Relaxed structures from a DFT study of N on O's site next to W on In's site in InGaZnO4 (P2/m)

They can include metastable forms and reference structures, such as a clean host or a free molecule. Learned potentials proposed many of the starting structures, and made any amorphous part.

A periodic cell (Ga24In23NO95WZn24, charge +1, net moment 1 μB), relaxed in r2SCAN:
168
Lattice="-9.5138 3.2959 -8.5977 -2.0024 -9.8877 8.5977 -7.7605 6.5918 8.5977" pbc="T T T"
O -11.47 4.945 -5.435
O -8.616 3.292 -5.321
In -10.515 -0.003 -4.304
In -7.637 1.647 -4.308
In -10.518 3.298 -4.309
O -6.657 -0.002 -3.297
O -12.428 3.3 -3.302
O -9.559 -1.652 -3.18
O -9.568 1.65 -3.183
Zn -12.459 0.001 -1.318
Zn -6.697 -0.008 -1.322
Ga -9.583 1.652 -1.25
Zn -12.464 3.298 -1.324
Zn -6.698 3.305 -1.325
Ga -9.571 4.948 -1.258
Zn -12.459 6.587 -1.312
Ga -9.569 -1.645 -1.247
Ga -3.816 1.645 -1.23
Ga -15.326 8.242 -1.214
O -10.488 -0.01 -1.051
O -10.491 3.315 -1.058
O -10.478 -3.286 -1.011
O -4.723 -0.01 -1.04
O -7.728 -1.643 -0.913
O -13.472 1.649 -0.91
O -7.716 1.649 -0.939
O -13.491 4.938 -0.939
O -9.585 1.654 0.836
O -9.554 -4.943 0.93
O -3.8 -1.655 0.914
O -3.806 1.642 0.924
O -15.32 4.941 0.911
O -15.317 8.227 0.909
O -12.555 -3.293 1.036
O -6.797 -3.279 1.044
O -9.559 -1.625 0.966
O -6.799 0.009 1.038
O -1.042 -0.002 1.018
O -12.54 3.299 1.049
O -6.802 3.29 1.044
O -9.566 4.932 0.965
O -12.553 6.585 1.023
O -12.536 0.005 1.061
Ga -7.729 1.649 1.144
Ga -7.703 -4.939 1.226
Ga -13.461 -1.643 1.235
Ga -7.712 -1.635 1.242
Ga -1.952 -1.648 1.232
Ga -13.455 1.65 1.24
Ga -13.467 4.942 1.231
Zn -10.577 -6.594 1.296
Zn -10.575 -3.291 1.292
Zn -4.819 -3.3 1.312
Zn -10.576 0.017 1.289
Zn -4.82 -0.006 1.302
Zn -10.579 3.289 1.287
Zn -16.34 6.589 1.317
O -7.705 -4.942 3.169
O -13.443 -1.622 3.183
O -7.712 -1.62 3.209
O -1.955 -1.647 3.169
N -7.947 1.647 3.167
O -13.44 1.65 3.193
O -13.447 4.921 3.174
O -7.714 4.916 3.21
O -13.469 8.239 3.161
O -10.615 -3.282 3.279
O -4.864 -3.294 3.294
O -4.878 0.001 3.288
O -10.526 0.143 3.324
O -10.527 3.154 3.321
O -16.367 3.291 3.295
O -4.87 3.298 3.293
O -16.369 6.584 3.289
O -10.614 6.588 3.285
W -9.462 1.649 4.162
In -6.76 -6.595 4.297
In -9.638 -4.947 4.277
In -3.88 -4.945 4.3
In -12.522 -3.295 4.283
In -6.757 -3.308 4.308
In -9.645 -1.668 4.311
In -3.88 -1.65 4.292
In -15.386 -1.64 4.298
In -12.499 0.021 4.332
In -6.753 -0.025 4.336
In -15.394 1.649 4.312
In -3.881 1.649 4.281
In -12.501 3.278 4.328
In -6.75 3.32 4.335
In -15.388 4.937 4.3
In -9.647 4.964 4.31
In -12.522 6.593 4.287
O -8.665 -6.591 5.299
O -2.9 -6.588 5.318
O -14.424 -3.297 5.302
O -8.66 -3.303 5.314
O -2.905 -3.294 5.303
O -14.411 0.009 5.319
O -8.78 0.081 5.305
O -8.78 3.214 5.302
O -14.409 3.291 5.32
O -5.816 -8.246 5.425
O -11.564 -4.935 5.404
O -5.809 -4.949 5.434
O -5.815 -1.654 5.442
O -11.562 -1.637 5.408
O -11.43 1.65 5.395
O -5.856 1.646 5.406
O -17.324 1.654 5.436
O -11.565 4.93 5.404
Zn -2.944 -6.583 7.298
Zn -8.703 -3.311 7.299
Zn -14.456 0.005 7.305
Zn -8.716 0.002 7.318
Ga -11.546 1.647 7.346
Zn -14.46 3.303 7.303
Zn -8.717 3.284 7.316
Zn -8.702 6.598 7.306
Ga -5.812 -4.946 7.376
Ga -5.81 -1.654 7.39
Ga -11.564 -1.644 7.368
Ga -5.827 1.645 7.378
Ga -17.326 1.654 7.378
Ga -11.569 4.936 7.365
O -12.469 0.01 7.53
O -6.741 -0.006 7.536
O -12.475 3.283 7.535
O -6.742 3.295 7.525
O -6.731 -6.591 7.576
O -12.478 -3.295 7.562
O -6.729 -3.3 7.586
O -18.24 0.005 7.573
O -3.969 -8.232 7.674
O -9.735 -4.95 7.686
O -3.964 -4.932 7.689
O -9.714 -1.656 7.66
O -15.476 -1.649 7.672
O -9.713 1.642 7.721
O -15.476 1.656 7.685
O -9.721 4.939 7.653
O -5.798 -4.946 9.54
O -11.558 -1.643 9.509
O -5.793 -1.643 9.529
O -11.568 1.648 9.527
O -8.808 -3.309 9.65
O -14.548 0 9.62
O -8.795 -0.013 9.638
O -8.796 3.299 9.631
Ga -3.956 -8.238 9.817
Ga -9.72 -4.956 9.84
Ga -9.713 -1.656 9.841
Ga -15.466 -1.649 9.818
Ga -9.716 1.644 9.83
Zn -6.823 -6.595 9.902
Zn -12.579 -3.292 9.896
Zn -6.823 -3.298 9.91
Zn -12.576 0.004 9.912
Zn -6.824 -0.003 9.92
O -9.718 -1.653 11.78
O -9.712 1.645 11.77
O -6.858 -3.293 11.895
O -12.617 -0.004 11.892
In -8.758 -3.285 12.91
In -11.643 -1.644 12.911
In -8.762 0.001 12.897
O -10.662 -3.298 13.918
O -7.814 -4.939 14.033
